Relaxed structures: P42/n Ag4SiO4(111) on Pca21 HfO2(110)

1 cell of Ag4SiO4(111) on 2 of HfO2(110), with [01-1] along [1-11]; the film is strained by +3.2% and −3.7% in the plane and +0.6% along its normal. The learned potential PET-MAD placed the film on the substrate, for up to three pairs of terminations. DFT then relaxed up to 6 Å on each side of the interface, with the rest of the substrate held and the rest of the film rigid, and the same atoms of each slab alone.

The interface (56 Ag, 40 Hf, 136 O and 14 Si atoms), relaxed in r2SCAN+rVV10:
246
Lattice="5.0371 7.2403 0 -5.0371 7.2403 0 0 0 56" pbc="T T F"
O 1.214 3.314 6.983
O -1.636 7.713 7.015
O 3.401 7.713 7.015
O 1.214 10.554 6.983
O -1.217 3.242 7.159
O -1.217 10.482 7.159
Hf 0.032 4.904 7.426
Hf 0.032 12.144 7.426
Hf -0.059 1.577 7.46
O -4.189 6.813 7.506
O 0.848 6.813 7.506
Hf -0.059 8.818 7.46
O -1.772 5.319 8.317
O 3.265 5.319 8.317
Hf -2.51 10.6 8.736
Hf 2.527 10.6 8.736
Hf -2.496 7.155 8.758
Hf 2.541 7.156 8.758
O -3.765 8.915 9.085
O 1.272 8.915 9.085
O 0.751 4.509 9.186
O -1.222 8.872 9.194
O 3.815 8.872 9.194
O 0.751 11.749 9.186
O -1.814 3.944 10.607
O -3.779 6.786 10.559
O 1.259 6.786 10.559
O -1.814 11.184 10.607
O -1.259 6.699 10.7
O 3.778 6.699 10.7
Hf 0.021 1.244 10.872
Hf 0.021 8.484 10.872
Hf -0.022 5.037 11.019
Hf -0.022 12.277 11.019
O 0.703 3.073 11.468
O 0.703 10.313 11.468
O -1.825 8.817 11.912
O 3.213 8.817 11.912
Hf -2.515 6.875 12.419
Hf 2.521 6.875 12.419
Hf -2.516 10.617 12.546
Hf 2.521 10.617 12.546
O 1.261 5.201 12.692
O 1.261 12.441 12.692
O -1.258 5.086 12.802
O -4.343 7.928 12.767
O 0.694 7.928 12.767
O -1.258 12.326 12.802
O 1.261 3.036 14.208
O -1.825 7.435 14.243
O 3.213 7.435 14.243
O 1.261 10.276 14.208
O -1.258 2.921 14.318
O -1.258 10.162 14.318
Hf 0.003 4.745 14.463
Hf 0.003 11.985 14.463
Hf 0.003 1.247 14.591
Hf 0.003 8.488 14.591
O -4.343 6.545 15.097
O 0.694 6.545 15.097
O -1.825 5.05 15.53
O 3.213 5.05 15.53
Hf -2.516 10.348 16.036
Hf 2.521 10.348 16.036
Hf -2.516 6.85 16.163
Hf 2.521 6.85 16.163
O -3.776 8.674 16.309
O 1.261 8.674 16.309
O 0.694 4.16 16.384
O -1.258 8.559 16.419
O 3.779 8.559 16.419
O 0.694 11.401 16.384
O -3.776 6.509 17.825
O 1.261 6.509 17.825
O -1.825 3.668 17.86
O -1.258 6.394 17.935
O 3.779 6.394 17.935
O -1.825 10.908 17.86
Hf 0.003 0.978 18.081
Hf 0.003 8.218 18.081
Hf 0.003 4.721 18.208
Hf 0.003 11.961 18.208
O 0.684 2.777 18.714
O 0.692 10.018 18.704
O -1.835 8.525 19.136
O 3.208 8.514 19.14
Hf 2.484 6.574 19.612
Hf -2.505 6.577 19.656
Hf -2.516 10.33 19.775
Hf 2.54 10.32 19.773
O 1.251 4.906 19.93
O 1.266 12.137 19.924
O -1.254 4.785 20.048
O -4.325 7.649 20.014
O 0.666 7.623 20.023
O -1.275 12.055 20.059
O 1.275 2.768 21.45
O 3.227 7.165 21.445
O 1.296 9.917 21.392
O -1.801 7.12 21.478
O -1.281 9.898 21.529
O -1.24 2.62 21.572
Hf 0.04 11.656 21.704
Hf 0.047 0.984 21.845
Hf -0.019 4.438 21.771
Hf -0.036 8.237 21.905
O 0.674 13.482 22.319
O 0.727 6.259 22.353
O -1.859 4.766 22.792
O 3.279 4.786 22.95
Hf 2.547 6.654 23.194
Hf -2.547 10.048 23.283
Hf 2.475 10.094 23.268
Hf -2.559 6.647 23.378
O -3.743 8.389 23.452
O 0.603 10.853 23.488
O 0.736 3.847 23.638
O 1.306 8.319 23.563
O -1.294 8.308 23.651
O 3.754 8.253 23.731
O -3.783 5.825 24.982
Ag -0.489 11.901 25.095
O -2.305 3.464 25.247
Ag 0.736 5.352 25.269
O -1.409 6.008 25.269
O -2.086 10.425 25.423
Ag -0.21 1.545 25.513
Ag 1.414 8.512 25.707
Si -2.594 4.976 25.762
Ag -1.335 8.154 25.983
Ag 3.434 6.506 26.651
Si -2.726 10.485 26.956
O 1.19 2.077 27.079
O 1.71 4.748 27.192
O -2.974 5.042 27.336
Ag -3.719 7.176 27.514
O 1.33 9.014 27.768
Ag 0.232 11.358 27.882
O -1.547 10.191 28.07
O -1.255 2.536 28.531
Ag -0.27 7.847 28.469
O 2.989 7.208 28.713
Si 2.551 8.775 28.848
Ag -1.316 4.633 28.944
Ag 1.453 5.257 29.226
O -1.874 6.75 29.167
Ag 0.459 2.114 29.659
Ag -0.394 13.644 29.744
Ag -1.446 10.599 30.257
O 1.991 9.084 30.365
Si -2.48 7.039 30.647
Ag 1.459 11.142 30.719
O -2.965 8.598 30.784
O -3.711 6.013 30.964
O 1.33 5.772 31.269
Ag 0.363 8.089 31.265
Ag -0.32 4.481 31.726
O -1.285 6.805 31.736
O 3.759 6.564 32.042
O -2.027 11.222 32.219
Ag 3.616 8.676 32.29
Si 2.525 5.54 32.358
O -1.949 3.493 32.639
Ag -3.557 9.233 32.741
Ag -0.353 10.4 33.208
Ag 0.397 13.43 33.3
Ag -1.446 7.383 33.764
O 1.991 5.867 33.871
Si -2.48 3.823 34.153
Ag 1.459 7.925 34.225
O -2.965 5.381 34.291
O 1.326 10.037 34.471
O 1.33 2.555 34.776
Ag 0.363 4.872 34.772
Ag -0.32 1.264 35.232
O -1.285 3.588 35.242
O -1.278 10.587 35.548
O -2.027 8.005 35.726
Ag 3.616 5.459 35.796
Si -2.512 9.563 35.864
O 3.088 7.517 36.146
Ag -3.557 6.017 36.247
Ag -0.353 7.183 36.715
Ag 0.397 10.214 36.807
Ag -1.446 4.166 37.27
O -3.046 9.891 37.378
Ag 1.459 4.708 37.731
Si 2.557 7.846 37.66
O 2.072 9.405 37.797
O 1.326 6.82 37.977
Ag 0.363 1.655 38.278
O -3.707 6.579 38.282
O 3.752 7.612 38.748
Ag -0.32 12.528 38.739
O -1.278 7.37 39.055
O -2.027 4.788 39.232
Ag -1.421 9.483 39.302
Si -2.512 6.347 39.371
O -1.949 11.54 39.652
Ag 1.48 10.04 39.754
Ag -0.353 3.966 40.221
Ag 0.397 6.997 40.313
Ag 3.591 8.19 40.776
O -3.046 6.674 40.884
Si 2.557 4.63 41.166
Ag -3.578 8.732 41.238
O 2.072 6.188 41.303
O 1.326 3.604 41.483
O 1.33 10.602 41.788
Ag 0.363 12.919 41.784
Ag -0.32 9.311 42.245
O -1.285 11.635 42.255
O -1.278 4.154 42.561
O 3.01 8.812 42.738
Ag -1.421 6.266 42.809
Si 2.525 10.37 42.877
O -1.949 8.324 43.158
Ag 1.48 6.824 43.26
Ag -0.401 0.762 43.817
Ag 0.389 3.689 43.799
Ag -1.44 12.056 44.343
O 1.954 10.649 44.372
Ag -3.566 5.467 44.736
Si -2.493 8.622 44.678
O 2.02 2.912 44.866
O -3.709 7.569 44.968
Ag 0.379 9.569 45.198
O 1.414 7.151 45.372
Ag -0.427 6.008 45.681
O -1.274 8.41 45.738
Ag -1.479 2.776 46.221
O 3.828 7.875 46.326
O 3.035 5.296 46.401
Si 2.556 6.872 46.512
O -2.023 4.859 46.552
Ag 1.088 3.851 46.69
Ag -0.27 11.742 47.281
Ag -4.481 7.259 47.403
Ag -1.358 7.898 47.853
O 1.907 7.096 48.01
Si -2.376 4.958 48.184
Ag 1.493 9.138 48.187
O 1.38 11.183 48.443
O -2.876 6.478 48.548
Ag 0.418 5.782 48.573
O -1.063 4.489 49.007

The strained slab of P42/n Ag4SiO4(111) alone (56 Ag, 56 O and 14 Si atoms), relaxed in r2SCAN+rVV10:
126
Lattice="5.0371 7.2403 0 -5.0371 7.2403 0 0 0 38.4" pbc="T T F"
O -3.925 5.713 6.939
O -2.097 3.747 7.42
Ag -0.384 11.676 7.406
O -1.34 6.282 7.543
Si -2.621 5.26 7.782
Ag -1.454 8.321 7.793
O -1.875 10.358 7.976
Ag 1.481 9.575 8.175
Ag -0.521 2.933 8.581
Ag 0.295 5.698 8.705
Ag 3.949 6.351 9.279
O -2.992 5.343 9.412
Si -2.53 10.563 9.469
O 2.017 4.893 9.595
O 1.243 2.309 9.658
Ag -3.543 7.416 9.764
O 1.265 8.987 10.235
Ag 0.453 11.438 10.317
O -1.388 10.28 10.609
Ag -0.409 7.841 10.748
O -1.335 2.584 10.992
O 3.01 7.245 11.12
Ag -1.455 4.694 11.221
Si 2.486 8.777 11.296
Ag 1.443 5.353 11.641
O -1.962 6.748 11.606
Ag 0.403 2.178 12.151
Ag -0.393 13.701 12.183
Ag -1.495 10.593 12.711
O 1.943 9.078 12.819
Si -2.528 7.033 13.1
O -3.013 8.591 13.238
Ag 1.411 11.136 13.172
O -3.76 6.007 13.418
O 1.282 5.766 13.723
Ag 0.315 8.082 13.719
Ag -0.368 4.474 14.179
O -1.333 6.799 14.189
O 3.711 6.557 14.495
Ag 3.568 8.67 14.743
O -2.076 11.216 14.673
Si 2.477 5.534 14.811
O -1.997 3.487 15.093
Ag -3.606 9.227 15.194
Ag -0.401 10.394 15.662
Ag 0.349 13.424 15.754
Ag -1.495 7.376 16.217
O 1.943 5.861 16.325
Si -2.528 3.816 16.607
O -3.013 5.375 16.744
Ag 1.411 7.919 16.678
O 1.277 10.031 16.924
O 1.282 2.549 17.229
Ag 0.315 4.866 17.225
Ag -0.368 1.258 17.686
O -1.333 3.582 17.695
O -1.326 10.581 18.002
Ag 3.568 5.453 18.25
O -2.076 7.999 18.179
Si -2.56 9.557 18.318
O 3.04 7.51 18.599
Ag -3.606 6.01 18.701
Ag -0.401 7.177 19.168
Ag 0.349 10.207 19.26
Ag -1.495 4.16 19.723
O -3.094 9.885 19.831
Si 2.509 7.84 20.113
Ag 1.411 4.702 20.185
O 2.024 9.398 20.251
O 1.277 6.814 20.43
Ag 0.315 1.649 20.731
O -3.755 6.572 20.735
O 3.704 7.606 21.202
Ag -0.368 12.522 21.192
O -1.326 7.364 21.508
O -2.076 4.782 21.685
Si -2.56 6.34 21.824
Ag -1.469 9.476 21.756
O -1.997 11.534 22.105
Ag 1.432 10.034 22.207
Ag -0.401 3.96 22.675
Ag 0.349 6.991 22.767
Ag 3.543 8.183 23.23
O -3.094 6.668 23.338
Si 2.509 4.623 23.619
Ag -3.626 8.726 23.691
O 2.024 6.182 23.757
O 1.277 3.597 23.937
O 1.282 10.596 24.242
Ag 0.315 12.913 24.238
Ag -0.368 9.305 24.698
O -1.333 11.629 24.708
O -1.326 4.147 25.014
O 2.962 8.806 25.192
Ag -1.469 6.26 25.262
Si 2.477 10.364 25.33
O -1.997 8.317 25.612
Ag 1.432 6.817 25.713
Ag -0.449 0.756 26.27
Ag 0.341 3.682 26.253
O 1.906 10.643 26.825
Ag -1.488 12.05 26.796
Si -2.541 8.616 27.132
Ag -3.614 5.461 27.189
O 1.972 2.906 27.319
O -3.758 7.563 27.421
Ag 0.33 9.563 27.651
O 1.366 7.144 27.825
Ag -0.475 6.002 28.134
O -1.322 8.403 28.191
Ag -1.527 2.77 28.674
O 3.78 7.869 28.78
O 2.987 5.29 28.854
O -2.071 4.853 29.006
Si 2.508 6.866 28.965
Ag 1.04 3.844 29.144
Ag -0.318 11.736 29.734
Ag -4.53 7.253 29.856
Ag -1.406 7.891 30.307
O 1.859 7.089 30.463
Si -2.425 4.952 30.637
Ag 1.445 9.132 30.64
O 1.332 11.177 30.896
Ag 0.37 5.775 31.027
O -2.924 6.472 31.002
O -1.111 4.482 31.46

The interface (56 Ag, 40 Hf, 136 O and 14 Si atoms), relaxed in r2SCAN+rVV10:
246
Lattice="5.0371 7.2403 0 -5.0371 7.2403 0 0 0 57.6" pbc="T T F"
O -2.242 5.448 7.293
O 2.795 5.448 7.293
Hf 2.341 3.586 8.059
Hf 2.341 10.826 8.059
Hf -2.443 7.216 8.227
Hf 2.594 7.216 8.227
O -1.235 8.839 8.178
O 3.802 8.839 8.178
O -3.692 8.886 8.18
O 1.345 8.886 8.18
O 0.573 4.338 8.339
O 0.573 11.579 8.339
O -3.801 6.777 9.68
O 1.236 6.777 9.68
Hf 0.006 1.331 9.803
O -1.897 4.017 9.765
O -1.252 6.713 9.834
O 3.785 6.713 9.834
Hf 0.006 8.572 9.803
O -1.897 11.258 9.765
Hf 0.004 5.002 10.12
Hf 0.004 12.242 10.12
O 0.665 3.06 10.642
O 0.665 10.3 10.642
O -1.849 8.843 10.997
O 3.188 8.843 10.997
Hf -2.545 6.926 11.579
Hf 2.492 6.926 11.579
Hf -2.531 10.608 11.71
Hf 2.506 10.608 11.71
O 1.266 5.207 11.833
O 1.266 12.447 11.833
O -1.259 5.075 11.935
O -4.348 7.936 11.886
O 0.689 7.936 11.886
O -1.259 12.315 11.935
O 1.261 3.036 13.348
O 1.261 10.276 13.348
O -1.825 7.435 13.383
O 3.213 7.435 13.383
O -1.258 2.921 13.458
O -1.258 10.162 13.458
Hf 0.003 4.745 13.604
Hf 0.003 11.985 13.604
Hf 0.003 1.247 13.731
Hf 0.003 8.488 13.731
O -4.343 6.545 14.237
O 0.694 6.545 14.237
O -1.825 5.05 14.67
O 3.213 5.05 14.67
Hf -2.516 10.348 15.176
Hf 2.521 10.348 15.176
Hf -2.516 6.85 15.303
Hf 2.521 6.85 15.303
O -3.776 8.674 15.449
O 1.261 8.674 15.449
O 0.694 4.16 15.524
O 0.694 11.401 15.524
O -1.258 8.559 15.56
O 3.779 8.559 15.56
O -1.825 3.668 17
O -3.776 6.509 16.965
O 1.261 6.509 16.965
O -1.825 10.908 17
O -1.258 6.394 17.075
O 3.779 6.394 17.075
Hf 0.003 0.978 17.221
Hf 0.003 8.218 17.221
Hf 0.003 4.721 17.348
Hf 0.003 11.961 17.348
O 0.694 2.778 17.855
O 0.694 10.018 17.855
O -1.825 8.524 18.287
O 3.213 8.524 18.287
Hf -2.515 6.581 18.793
Hf 2.521 6.581 18.793
Hf -2.515 10.323 18.921
Hf 2.521 10.323 18.921
O 1.261 4.907 19.066
O -4.343 7.634 19.141
O 0.694 7.634 19.141
O 1.261 12.147 19.066
O -1.258 4.792 19.177
O -1.258 12.033 19.177
O 1.252 2.745 20.593
O -1.856 7.141 20.626
O 3.206 7.146 20.62
O 1.257 9.994 20.577
O -1.258 2.621 20.713
O -1.27 9.855 20.691
Hf -0.012 4.445 20.837
Hf -0.009 11.682 20.819
Hf -0.037 8.188 20.919
Hf 0.005 0.941 20.952
O 0.633 6.247 21.494
O 0.651 13.466 21.493
O 3.131 4.717 21.812
O -1.849 4.767 21.894
Hf 2.508 6.502 22.538
Hf -2.534 10.081 22.457
Hf 2.528 10.093 22.461
O 1.249 8.376 22.637
Hf -2.538 6.525 22.651
O -3.784 8.369 22.672
O 0.658 3.868 22.797
O -1.295 8.293 22.809
O 0.657 11.041 22.769
O 3.723 8.292 22.857
O 3.835 6.002 24.046
O -3.807 6.208 24.222
O 1.287 6.235 24.234
Hf 0.056 7.802 24.219
Hf -0.028 0.569 24.343
O -1.965 3.52 24.269
O -1.215 6.21 24.344
O -1.825 10.665 24.277
Hf -0.033 11.664 24.51
Hf -0.156 4.311 24.57
O 0.353 2.381 25.063
O 0.428 9.457 25.287
Ag -2.677 9.569 26.106
Ag 2.484 5.897 26.203
O 4.11 7.354 26.259
O 0.744 4.628 26.541
O 0.381 12.262 26.532
O -3.512 7.51 26.899
Si 0.226 13.805 27.119
Ag -2.765 4.11 27.246
Ag -0.15 9.663 27.216
Ag -1.72 6.931 27.638
Ag 1.859 7.791 28.042
Si 0.318 4.584 28.127
O -0.955 3.595 28.286
O -0.014 6.165 28.499
O -0.221 13.786 28.683
Ag -0.621 1.541 28.829
Ag 3.137 5.389 29.114
O -0.679 10.424 29.071
O 1.455 4.13 29.222
Ag -2.345 9.195 29.533
O 1.752 11.201 29.84
O 1.012 8.616 29.957
Ag -3.372 6.064 30.139
Si 0.535 10.161 30.14
O -3.903 8.133 30.439
Ag -0.49 6.636 30.512
Ag -1.545 3.53 30.95
Ag 2.642 7.785 31.009
Ag 1.573 4.723 31.534
O -0.026 10.448 31.642
Si 0.54 1.164 31.923
Ag -0.558 12.506 31.995
O 0.055 2.722 32.061
O 4.345 7.378 32.241
O -0.687 7.136 32.546
Ag -1.654 9.453 32.542
Ag -2.337 5.845 33.002
O -3.302 8.169 33.012
O 1.742 7.928 33.319
O 0.992 5.346 33.496
Si 0.508 6.904 33.634
Ag 1.599 10.04 33.566
O 1.071 12.098 33.916
Ag -0.538 3.358 34.017
Ag 2.667 4.524 34.485
Ag 3.417 7.554 34.577
Ag -3.464 8.747 35.04
O -0.026 7.232 35.148
Si 0.54 12.428 35.43
Ag -0.558 9.29 35.501
O 0.055 13.986 35.567
O -0.692 11.402 35.747
Ag -1.654 6.237 36.048
O -0.687 3.92 36.052
O -3.302 4.953 36.518
Ag 2.7 9.869 36.509
O 1.742 4.711 36.825
O 0.992 2.129 37.002
Si 0.508 3.688 37.141
Ag 1.599 6.824 37.072
O 1.071 8.881 37.422
Ag 4.499 7.381 37.524
Ag -2.37 8.548 37.991
Ag -1.62 11.578 38.083
Ag -3.464 5.53 38.546
O -0.026 4.015 38.654
Si 0.54 9.211 38.936
Ag -0.558 6.073 39.008
O 0.055 10.769 39.074
O -0.692 8.185 39.253
Ag -1.654 3.02 39.554
O 4.35 7.943 39.558
Ag 2.7 6.652 40.015
O 1.735 8.976 40.025
O -3.295 8.735 40.331
O -4.045 6.153 40.508
Ag 1.599 3.607 40.579
Si -4.53 7.711 40.647
O 1.071 5.665 40.928
Ag -0.538 11.405 41.03
Ag -2.37 5.331 41.498
Ag -1.62 8.361 41.589
Ag 1.573 9.554 42.053
O -0.026 0.798 42.16
Si 0.54 5.994 42.442
Ag -0.558 2.856 42.514
O 0.055 7.552 42.58
O -0.692 4.968 42.76
Ag 3.383 7.043 43.061
O -0.687 11.967 43.065
O 1.735 5.76 43.531
Ag -2.337 10.676 43.521
O -3.295 5.518 43.837
O 0.992 10.176 44.015
Ag -3.438 7.63 44.085
Si 0.508 11.735 44.153
O 1.071 2.448 44.435
Ag -0.538 8.188 44.536
Ag -1.628 5.053 45.075
Ag 2.619 9.367 45.093
Ag 1.58 6.18 45.619
O -0.063 12.014 45.648
Si 0.526 2.746 45.955
Ag 4.491 6.832 46.012
O 0.003 4.277 46.142
O -0.69 1.694 46.244
Ag -1.639 10.934 46.475
O -0.603 8.515 46.648
O 1.746 2.534 47.014
Ag -2.445 7.373 46.957
Ag 1.541 11.381 47.497
O 1.81 9.24 47.603
O 1.018 6.66 47.677
O -4.04 6.223 47.829
Si 0.538 8.237 47.788
Ag -0.929 5.215 47.967
Ag 2.75 5.866 48.557
Ag 3.575 8.624 48.679
Ag -3.375 9.262 49.13
O -0.111 8.46 49.286
Si -4.394 6.323 49.461
Ag -0.524 10.503 49.463
O -0.637 12.548 49.719
O 0.144 0.602 49.825
Ag -1.599 7.146 49.85
O -3.08 5.853 50.283
